Relaxed crystal structures

HfSi2N4 (Cmce), relaxed in r2SCAN:
{"group": "Cmce", "cell": {"a": 5.642, "b": 10.728, "c": 4.943}, "sites": [["Hf", "4a", 0, 0, 0], ["Si", "8f", 0, 0.3142, 0.8949], ["N", "8e", 0.25, 0.1012, 0.25], ["N", "8f", 0, 0.1715, 0.7384]]}

HfSi2N4 (C2/c), relaxed in r2SCAN:
{"group": "C2/c", "cell": {"a": 10.056, "b": 6.156, "c": 5.161, "beta": 108.3}, "sites": [["Hf", "4e", 0, 0.1643, 0.25], ["Si", "8f", 0.3205, 0.1097, 0.1423], ["N", "8f", 0.8637, 0.1403, 0.5139], ["N", "8f", 0.1271, 0.392, 0.5091]]}

HfSi2N4 (Pnma), relaxed in r2SCAN:
{"group": "Pnma", "cell": {"a": 10.051, "b": 3.044, "c": 9.917}, "sites": [["Hf", "4c", 0.0337, 0.25, 0.8515], ["Si", "4c", 0.3441, 0.75, 0.8685], ["Si", "4c", 0.2655, 0.25, 0.111], ["N", "4c", 0.0942, 0.25, 0.0747], ["N", "4c", 0.1871, 0.75, 0.7831], ["N", "4c", 0.4158, 0.25, 0.8227], ["N", "4c", 0.3203, 0.75, 0.04]]}

HfSi2N4 (R-3), relaxed in r2SCAN:
{"group": "R-3", "cell": {"a": 13.588, "c": 9.436}, "sites": [["Hf", "18f", 0.1948, 0.1683, 0.251], ["Si", "18f", 0.2145, 0.2, 0.5814], ["Si", "18f", 0.218, 0.2046, 0.9201], ["N", "18f", 0.0475, 0.1836, 0.248], ["N", "18f", 0.3278, 0.3311, 0.2513], ["N", "18f", 0.2185, 0.1173, 0.4493], ["N", "18f", 0.2241, 0.1208, 0.0522]]}

HfSi2N4 (Cc), relaxed in r2SCAN:
{"group": "Cc", "cell": {"a": 8.375, "b": 13.815, "c": 5.942, "beta": 86.36}, "sites": [["Hf", "4a", 0.298, 0.201, 0.656], ["Hf", "4a", 0.8446, 0.9193, 0.4412], ["Si", "4a", 0.5318, 0.0408, 0.6518], ["Si", "4a", 0.6784, 0.2441, 0.6534], ["Si", "4a", 0.2135, 0.9666, 0.4686], ["Si", "4a", 0.9681, 0.1395, 0.4476], ["N", "4a", 0.6163, 0.9786, 0.4151], ["N", "4a", 0.1968, 0.8419, 0.4666], ["N", "4a", 0.6388, 0.7069, 0.4149], ["N", "4a", 0.3193, 0.0171, 0.6919], ["N", "4a", 0.8507, 0.1755, 0.6807], ["N", "4a", 0.851, 0.8416, 0.7234], ["N", "4a", 0.5322, 0.1624, 0.5906], ["N", "4a", 0.0255, 0.0201, 0.4818]]}

HfSi2N4 (P21), relaxed in r2SCAN:
{"group": "P2_1", "cell": {"a": 6.873, "b": 4.802, "c": 5.276, "beta": 90.32}, "sites": [["Hf", "2a", 0.0168, 0.48, 0.249], ["Si", "2a", 0.3924, 0.2775, 0.9101], ["Si", "2a", 0.3922, 0.7758, 0.5882], ["N", "2a", 0.4418, 0.6293, 0.8816], ["N", "2a", 0.4463, 0.1268, 0.6205], ["N", "2a", 0.1538, 0.2208, 0.9878], ["N", "2a", 0.151, 0.7337, 0.517]]}

HfSi2N4 (C2/c), relaxed in r2SCAN:
{"group": "C2/c", "cell": {"a": 10.496, "b": 18.285, "c": 5.225, "beta": 109.22}, "sites": [["Hf", "4e", 0, 0.8638, 0.25], ["Hf", "4e", 0, 0.0473, 0.25], ["Hf", "4e", 0, 0.2369, 0.25], ["Si", "8f", 0.289, 0.8774, 0.104], ["Si", "8f", 0.2842, 0.0406, 0.103], ["Si", "8f", 0.3119, 0.1973, 0.1326], ["N", "8f", 0.1153, 0.1383, 0.4826], ["N", "8f", 0.1316, 0.3111, 0.5226], ["N", "8f", 0.1751, 0.4607, 0.5357], ["N", "8f", 0.1637, 0.6181, 0.534], ["N", "8f", 0.136, 0.7752, 0.502], ["N", "8f", 0.1106, 0.9534, 0.479]]}

HfSi2N4 (C2/c), relaxed in r2SCAN:
{"group": "C2/c", "cell": {"a": 10.575, "b": 24.295, "c": 5.239, "beta": 109.46}, "sites": [["Hf", "4e", 0, 0.7581, 0.25], ["Hf", "4e", 0, 0.8988, 0.25], ["Hf", "4e", 0, 0.033, 0.25], ["Hf", "4e", 0, 0.167, 0.25], ["Si", "8f", 0.3111, 0.7903, 0.1307], ["Si", "8f", 0.287, 0.9083, 0.106], ["Si", "8f", 0.2854, 0.0306, 0.1062], ["Si", "8f", 0.2896, 0.1533, 0.1038], ["N", "8f", 0.1366, 0.2319, 0.5044], ["N", "8f", 0.114, 0.1002, 0.4853], ["N", "8f", 0.1135, 0.9671, 0.4868], ["N", "8f", 0.1168, 0.8324, 0.4869], ["N", "8f", 0.1318, 0.7031, 0.5246], ["N", "8f", 0.1624, 0.3499, 0.5346], ["N", "8f", 0.1694, 0.4695, 0.5293], ["N", "8f", 0.1708, 0.5905, 0.5328]]}

HfSi2N4 (C2/c), relaxed in r2SCAN:
{"group": "C2/c", "cell": {"a": 10.246, "b": 12.305, "c": 5.2, "beta": 109.14}, "sites": [["Hf", "4e", 0, 0.7781, 0.25], ["Hf", "4e", 0, 0.0665, 0.25], ["Si", "8f", 0.3136, 0.8255, 0.1364], ["Si", "8f", 0.2926, 0.0621, 0.1076], ["N", "8f", 0.1332, 0.2083, 0.4937], ["N", "8f", 0.1132, 0.928, 0.4758], ["N", "8f", 0.1325, 0.6652, 0.5175], ["N", "8f", 0.1649, 0.4423, 0.5315]]}

HfSi2N4 (P21/c), relaxed in r2SCAN:
{"group": "P2_1/c", "cell": {"a": 5.184, "b": 12.398, "c": 9.841, "beta": 100.96}, "sites": [["Hf", "4e", 0.2457, 0.2215, 0.4946], ["Hf", "4e", 0.2471, 0.5651, 0.9681], ["Si", "4e", 0.1735, 0.6704, 0.315], ["Si", "4e", 0.1914, 0.0627, 0.7865], ["Si", "4e", 0.3243, 0.0637, 0.2083], ["Si", "4e", 0.3241, 0.6794, 0.6908], ["N", "4e", 0.116, 0.161, 0.1272], ["N", "4e", 0.1358, 0.7069, 0.1357], ["N", "4e", 0.1432, 0.5594, 0.6877], ["N", "4e", 0.1553, 0.071, 0.6076], ["N", "4e", 0.3602, 0.715, 0.87], ["N", "4e", 0.3646, 0.5552, 0.3397], ["N", "4e", 0.3834, 0.0783, 0.3868], ["N", "4e", 0.3851, 0.1663, 0.8626]]}

HfSi2N4 (P21/c), relaxed in r2SCAN+rVV10:
{"group": "P2_1/c", "cell": {"a": 5.181, "b": 12.378, "c": 9.786, "beta": 100.96}, "sites": [["Hf", "4e", 0.2456, 0.2205, 0.495], ["Hf", "4e", 0.2471, 0.5652, 0.9689], ["Si", "4e", 0.1743, 0.67, 0.3159], ["Si", "4e", 0.1916, 0.0629, 0.7882], ["Si", "4e", 0.3236, 0.0632, 0.2066], ["Si", "4e", 0.3235, 0.6798, 0.6897], ["N", "4e", 0.1153, 0.161, 0.1262], ["N", "4e", 0.1367, 0.7056, 0.1354], ["N", "4e", 0.1422, 0.5599, 0.6851], ["N", "4e", 0.1554, 0.0706, 0.6083], ["N", "4e", 0.36, 0.7148, 0.8701], ["N", "4e", 0.3656, 0.5548, 0.342], ["N", "4e", 0.383, 0.0779, 0.386], ["N", "4e", 0.3851, 0.167, 0.8633]]}

HfSi2N4 (R-3), relaxed in r2SCAN+rVV10:
{"group": "R-3", "cell": {"a": 13.554, "c": 9.417}, "sites": [["Hf", "18f", 0.1928, 0.1661, 0.2523], ["Si", "18f", 0.216, 0.2006, 0.5815], ["Si", "18f", 0.2179, 0.2056, 0.9209], ["N", "18f", 0.0458, 0.1825, 0.2477], ["N", "18f", 0.3262, 0.329, 0.2524], ["N", "18f", 0.2199, 0.1166, 0.4512], ["N", "18f", 0.2243, 0.1218, 0.0526]]}

HfSi2N4 (Pnma), relaxed in r2SCAN:
{"group": "Pnma", "cell": {"a": 7.944, "b": 3.028, "c": 13.704}, "sites": [["Hf", "4c", 0.0051, 0.25, 0.2211], ["Si", "4c", 0.2007, 0.25, 0.5809], ["Si", "4c", 0.3233, 0.25, 0.8877], ["N", "4c", 0.0284, 0.25, 0.6596], ["N", "4c", 0.2578, 0.25, 0.34], ["N", "4c", 0.3096, 0.25, 0.0123], ["N", "4c", 0.3781, 0.25, 0.6499]]}

HfSi2N4 (Pnma), relaxed in r2SCAN+rVV10:
{"group": "Pnma", "cell": {"a": 7.924, "b": 3.026, "c": 13.67}, "sites": [["Hf", "4c", 0.0037, 0.25, 0.2211], ["Si", "4c", 0.2023, 0.25, 0.5804], ["Si", "4c", 0.3248, 0.25, 0.8871], ["N", "4c", 0.0305, 0.25, 0.6597], ["N", "4c", 0.2554, 0.25, 0.3388], ["N", "4c", 0.3091, 0.25, 0.0118], ["N", "4c", 0.3807, 0.25, 0.6489]]}
